Relaxed point defects in V12Al3C8 (P63/mcm)

Each is one defect in a periodic cell, named by the atoms that it adds and removes. Nearby atoms may have rearranged, and its site needn't be the most stable one. Unless it was free, the lattice is the bulk crystal's, which may come from another functional.

One interstitial F atom (Al18C48FV72), relaxed in r2SCAN with the lattice free:
139
Lattice="-7.5648 -4.3675 0 7.5648 -4.3675 0 0 0 22.6286" pbc="T T T"
V -0.895 -7.191 1.226
V -3.416 -5.926 1.211
V -5.772 -4.375 1.226
V -0.729 -4.375 1.211
V -3.416 -2.823 1.211
V -0.895 -1.559 1.226
V 1.588 -5.994 1.273
V 4.393 -4.375 1.273
V 1.588 -2.755 1.273
C 0.827 -7.311 2.422
C -1.68 -5.83 2.396
C 3.362 -5.828 2.39
C -4.201 -4.375 2.396
C 0.845 -4.375 2.39
C 5.913 -4.375 2.422
C -1.68 -2.919 2.396
C 3.362 -2.921 2.39
C 0.827 -1.438 2.422
V -2.521 -4.375 3.434
V 2.523 -4.375 3.436
V -2.525 -7.275 3.524
V -5.029 -5.829 3.524
V -0.007 -5.82 3.524
V -5.029 -2.921 3.524
V -0.007 -2.929 3.524
V -2.525 -1.475 3.524
V 0.001 -0.007 3.456
Al 1.695 -5.808 5.644
Al 4.178 -4.375 5.644
Al 1.695 -2.941 5.644
Al -0.83 -7.302 5.65
Al -3.347 -5.807 5.651
Al -5.901 -4.375 5.65
Al -0.867 -4.375 5.651
Al -3.347 -2.943 5.651
Al -0.83 -1.447 5.65
V 0.001 -5.831 7.769
V -2.521 -4.375 7.849
V 2.523 -4.375 7.847
V -5.043 -2.919 7.769
V 0.001 -2.918 7.769
V 5.045 -2.919 7.769
V -2.52 -1.462 7.769
V 2.522 -1.463 7.769
V 0.001 -0.007 7.847
C 0.841 -7.287 8.887
C -1.681 -5.83 8.886
C 3.363 -5.829 8.886
C -4.2 -4.375 8.886
C 0.843 -4.375 8.886
C 5.886 -4.375 8.887
C -1.681 -2.92 8.886
C 3.363 -2.92 8.886
C 0.841 -1.462 8.887
V -0.895 -7.19 10.06
V -3.417 -5.927 10.06
V 1.626 -5.927 10.061
V -5.771 -4.375 10.06
V -0.728 -4.375 10.06
V 4.315 -4.375 10.061
V -3.417 -2.822 10.06
V 1.626 -2.822 10.061
V -0.895 -1.559 10.06
C 0.001 -5.831 11.292
C -5.042 -2.919 11.292
C 0.001 -2.919 11.292
C 5.044 -2.919 11.292
C -2.52 -1.463 11.292
C 2.523 -1.463 11.292
V 0.897 -7.19 12.524
V -1.624 -5.927 12.524
V 3.419 -5.927 12.523
V -4.313 -4.375 12.524
V 0.73 -4.375 12.523
V 5.773 -4.375 12.524
V -1.624 -2.822 12.524
V 3.419 -2.822 12.523
V 0.897 -1.56 12.524
C -0.839 -7.287 13.698
C -3.36 -5.829 13.697
C 1.683 -5.829 13.698
C -5.884 -4.375 13.698
C -0.841 -4.375 13.697
C 4.202 -4.375 13.698
C -3.36 -2.92 13.697
C 1.683 -2.92 13.698
C -0.839 -1.462 13.698
V -2.521 -4.375 14.737
V 2.523 -4.375 14.737
V 0.001 -0.007 14.735
V 0.001 -5.83 14.815
V -5.041 -2.919 14.815
V 0.001 -2.919 14.815
V 5.044 -2.918 14.815
V -2.521 -1.464 14.815
V 2.523 -1.463 14.815
Al 0.828 -7.31 16.933
Al -1.689 -5.814 16.934
Al 3.35 -5.808 16.94
Al -4.183 -4.375 16.934
Al 0.867 -4.375 16.94
Al 5.912 -4.375 16.933
Al -1.689 -2.935 16.934
Al 3.35 -2.941 16.94
Al 0.828 -1.439 16.933
V 0.006 -5.842 19.06
V -2.521 -4.375 19.128
V 2.523 -4.375 19.148
V -5.055 -2.921 19.06
V 0.006 -2.907 19.06
V 5.052 -2.929 19.06
V -2.513 -1.453 19.06
V 2.51 -1.461 19.06
V 0.001 -0.007 19.15
C -0.839 -7.287 20.189
C -3.347 -5.806 20.163
C 1.684 -5.828 20.194
C -5.883 -4.375 20.189
C -0.868 -4.375 20.163
C 4.201 -4.375 20.194
C -3.347 -2.943 20.163
C 1.684 -2.921 20.194
C -0.839 -1.462 20.189
V 3.458 -5.994 21.311
V 0.653 -4.375 21.311
V 3.458 -2.755 21.311
V 0.897 -7.191 21.373
V -1.625 -5.926 21.358
V -4.312 -4.375 21.358
V 5.774 -4.375 21.373
V -1.625 -2.823 21.358
V 0.897 -1.559 21.373
C 0.004 -5.829 22.606
F 2.523 -4.375 22.606
C -5.042 -2.916 22.606
C 0.004 -2.92 22.606
C 5.041 -2.92 22.606
C -2.523 -1.461 22.606
C 2.523 -1.466 22.606

One interstitial S atom (Al18C48SV72), relaxed in r2SCAN with the lattice free:
139
Lattice="-7.5763 -4.3742 0 7.5763 -4.3742 0 0 0 22.6578" pbc="T T T"
V -3.417 -5.919 1.248
V 1.64 -5.91 1.234
V -0.74 -4.374 1.248
V 4.3 -4.374 1.234
V -3.417 -2.829 1.248
V 1.64 -2.838 1.234
V -0.933 -7.131 1.287
V -5.708 -4.374 1.287
V -0.933 -1.617 1.287
C 0.849 -7.279 2.431
C 3.369 -5.833 2.413
C 0.842 -4.374 2.413
C 5.881 -4.374 2.431
C 3.369 -2.915 2.413
C 0.849 -1.469 2.431
C -1.708 -5.788 2.463
C -4.158 -4.374 2.463
C -1.708 -2.96 2.463
V 2.526 -4.374 3.449
V 2.523 -7.283 3.534
V 0.008 -5.831 3.534
V 5.048 -5.826 3.534
V -2.524 -4.374 3.497
V 0.008 -2.917 3.534
V 5.048 -2.922 3.534
V 2.523 -1.464 3.534
V 0.001 0 3.48
Al -0.83 -7.308 5.666
Al -3.361 -5.824 5.674
Al 1.697 -5.81 5.67
Al -5.913 -4.374 5.666
Al -0.85 -4.374 5.674
Al 4.185 -4.374 5.67
Al -3.361 -2.924 5.674
Al 1.697 -2.938 5.67
Al -0.83 -1.44 5.666
V -2.525 -7.289 7.791
V -5.049 -5.832 7.791
V 0 -5.831 7.791
V -5.049 -2.916 7.791
V 0 -2.917 7.791
V -2.525 -1.459 7.791
V -2.524 -4.374 7.869
V 2.526 -4.374 7.872
V 0.001 0 7.87
C 0.842 -7.291 8.907
C -1.683 -5.83 8.908
C 3.367 -5.831 8.907
C -4.206 -4.374 8.908
C 0.845 -4.374 8.907
C 5.895 -4.374 8.907
C -1.683 -2.917 8.908
C 3.367 -2.917 8.907
C 0.842 -1.456 8.907
V -0.897 -7.192 10.081
V -3.423 -5.93 10.08
V 1.628 -5.93 10.08
V -5.778 -4.374 10.081
V -0.728 -4.374 10.08
V 4.323 -4.374 10.08
V -3.423 -2.818 10.08
V 1.628 -2.818 10.08
V -0.897 -1.556 10.081
C 0.001 -5.832 11.311
C -5.05 -2.916 11.311
C 0.001 -2.916 11.311
C 5.052 -2.916 11.311
C -2.525 -1.458 11.311
C 2.527 -1.458 11.311
V 0.899 -7.192 12.541
V -1.626 -5.93 12.542
V 3.425 -5.93 12.541
V -4.321 -4.374 12.542
V 0.73 -4.374 12.541
V 5.781 -4.374 12.541
V -1.626 -2.818 12.542
V 3.425 -2.818 12.541
V 0.899 -1.556 12.541
C -0.84 -7.291 13.715
C -3.365 -5.831 13.715
C 1.686 -5.83 13.714
C -5.893 -4.374 13.715
C -0.842 -4.374 13.715
C 4.208 -4.374 13.714
C -3.365 -2.917 13.715
C 1.686 -2.917 13.714
C -0.84 -1.456 13.715
V 0.002 -5.831 14.83
V -2.524 -4.374 14.75
V 2.526 -4.374 14.753
V -5.05 -2.915 14.83
V 0.002 -2.916 14.83
V 5.051 -2.916 14.83
V -2.525 -1.457 14.83
V 2.527 -1.459 14.83
V 0.001 0 14.751
Al 3.363 -5.824 16.948
Al 0.853 -4.374 16.948
Al 3.363 -2.924 16.948
Al 0.832 -7.308 16.956
Al -1.695 -5.81 16.952
Al -4.182 -4.374 16.952
Al 5.915 -4.374 16.956
Al -1.695 -2.938 16.952
Al 0.832 -1.44 16.956
V -2.521 -7.283 19.088
V -5.046 -5.826 19.088
V -0.006 -5.831 19.088
V 2.526 -4.374 19.125
V -5.046 -2.922 19.088
V -0.006 -2.917 19.088
V -2.521 -1.464 19.088
V 0.001 0 19.142
V -2.524 -4.374 19.173
C -0.847 -7.279 20.191
C -3.367 -5.833 20.209
C 1.71 -5.788 20.159
C -5.879 -4.374 20.191
C -0.84 -4.374 20.209
C 4.16 -4.374 20.159
C 1.71 -2.96 20.159
C -3.367 -2.915 20.209
C -0.847 -1.469 20.191
V 0.935 -7.131 21.335
V 5.71 -4.374 21.335
V 0.935 -1.617 21.335
V -1.638 -5.91 21.388
V 3.419 -5.919 21.374
V -4.298 -4.374 21.388
V 0.742 -4.374 21.374
V -1.638 -2.838 21.388
V 3.419 -2.829 21.374
C 0.001 -5.808 22.64
C -5.029 -2.904 22.64
C 0.001 -2.94 22.64
C 5.031 -2.904 22.64
C -2.545 -1.47 22.64
C 2.547 -1.47 22.64
S 0.001 0 22.64

One interstitial N atom (Al18C48NV72), relaxed in r2SCAN with the lattice free:
139
Lattice="-7.5509 -4.3595 0 7.5509 -4.3595 0 0 0 22.613" pbc="T T T"
C 2.513 -7.265 -0.001
C 0.01 -5.82 -0.001
C 5.037 -5.808 -0.001
N -2.514 -4.363 -0.001
C 0.01 -2.906 -0.001
C 5.037 -2.918 -0.001
C 2.513 -1.461 -0.001
V -0.881 -7.191 1.235
V -3.375 -5.855 1.218
V 1.634 -5.898 1.24
V -5.779 -4.363 1.235
V -0.791 -4.363 1.218
V 4.292 -4.363 1.24
V -3.375 -2.871 1.218
V 1.634 -2.828 1.24
V -0.881 -1.535 1.235
C 0.844 -7.267 2.409
C -1.671 -5.824 2.428
C 3.353 -5.806 2.413
C -4.2 -4.363 2.428
C 0.854 -4.363 2.413
C 5.873 -4.363 2.409
C -1.671 -2.902 2.428
C 3.353 -2.92 2.413
C 0.844 -1.459 2.409
V 0.002 -5.81 3.515
V -2.514 -4.363 3.476
V 2.52 -4.363 3.455
V -5.024 -2.908 3.515
V 0.002 -2.916 3.515
V 5.032 -2.905 3.515
V -2.519 -1.461 3.515
V 2.526 -1.459 3.515
V 0.003 -0.003 3.45
Al -0.826 -7.287 5.654
Al -3.344 -5.8 5.656
Al 1.69 -5.801 5.653
Al -5.89 -4.363 5.654
Al -0.854 -4.363 5.656
Al 4.181 -4.363 5.653
Al -3.344 -2.926 5.656
Al 1.69 -2.925 5.653
Al -0.826 -1.439 5.654
V 0.004 -5.816 7.779
V -5.031 -2.909 7.779
V 0.004 -2.91 7.779
V 5.037 -2.911 7.779
V -2.514 -1.455 7.779
V 2.519 -1.458 7.779
V -2.514 -4.363 7.855
V 2.52 -4.363 7.854
V 0.003 -0.003 7.856
C 0.842 -7.27 8.898
C -1.675 -5.815 8.897
C 3.358 -5.815 8.898
C -4.191 -4.363 8.897
C 0.843 -4.363 8.898
C 5.877 -4.363 8.898
C -1.675 -2.911 8.897
C 3.358 -2.911 8.898
C 0.842 -1.456 8.898
V -0.891 -7.174 10.073
V -3.408 -5.911 10.074
V 1.626 -5.911 10.074
V -5.76 -4.363 10.073
V -0.726 -4.363 10.074
V 4.307 -4.363 10.074
V -3.408 -2.815 10.074
V 1.626 -2.815 10.074
V -0.891 -1.552 10.073
C 0.003 -5.816 11.306
C -5.031 -2.91 11.306
C 0.003 -2.91 11.306
C 5.037 -2.91 11.306
C -2.514 -1.457 11.306
C 2.52 -1.457 11.306
V 0.897 -7.175 12.538
V -1.62 -5.911 12.538
V 3.414 -5.911 12.538
V -4.302 -4.363 12.538
V 0.732 -4.363 12.538
V 5.767 -4.363 12.538
V -1.62 -2.815 12.538
V 3.414 -2.815 12.538
V 0.897 -1.551 12.538
C -0.835 -7.27 13.713
C -3.352 -5.815 13.714
C 1.682 -5.815 13.713
C -5.871 -4.363 13.713
C -0.837 -4.363 13.714
C 4.197 -4.363 13.713
C -3.352 -2.911 13.714
C 1.682 -2.911 13.713
C -0.835 -1.456 13.713
V 0.004 -5.817 14.833
V -2.514 -4.363 14.756
V 2.52 -4.363 14.755
V -5.032 -2.91 14.833
V 0.004 -2.909 14.833
V 5.038 -2.911 14.833
V -2.513 -1.455 14.833
V 2.519 -1.457 14.833
V 0.003 -0.003 14.757
Al 0.834 -7.284 16.958
Al -1.684 -5.8 16.956
Al 3.349 -5.798 16.958
Al -4.173 -4.363 16.956
Al 0.863 -4.363 16.958
Al 5.893 -4.363 16.958
Al -1.684 -2.926 16.956
Al 3.349 -2.928 16.958
Al 0.834 -1.442 16.958
V -2.509 -7.265 19.096
V -5.029 -5.81 19.096
V -0.003 -5.818 19.096
V -2.514 -4.363 19.135
V -5.029 -2.916 19.096
V -0.003 -2.908 19.096
V -2.509 -1.461 19.096
V 2.52 -4.363 19.161
V 0.003 -0.003 19.157
C -0.83 -7.279 20.198
C -3.357 -5.824 20.184
C 1.68 -5.819 20.203
C -5.881 -4.363 20.198
C -0.827 -4.363 20.184
C 4.201 -4.363 20.203
C -3.357 -2.902 20.184
C 1.68 -2.907 20.203
C -0.83 -1.447 20.198
V 0.889 -7.188 21.371
V -1.652 -5.855 21.394
V 3.404 -5.894 21.376
V -4.237 -4.363 21.394
V 0.752 -4.363 21.376
V 5.782 -4.363 21.371
V -1.652 -2.871 21.394
V 3.404 -2.832 21.376
V 0.889 -1.538 21.371
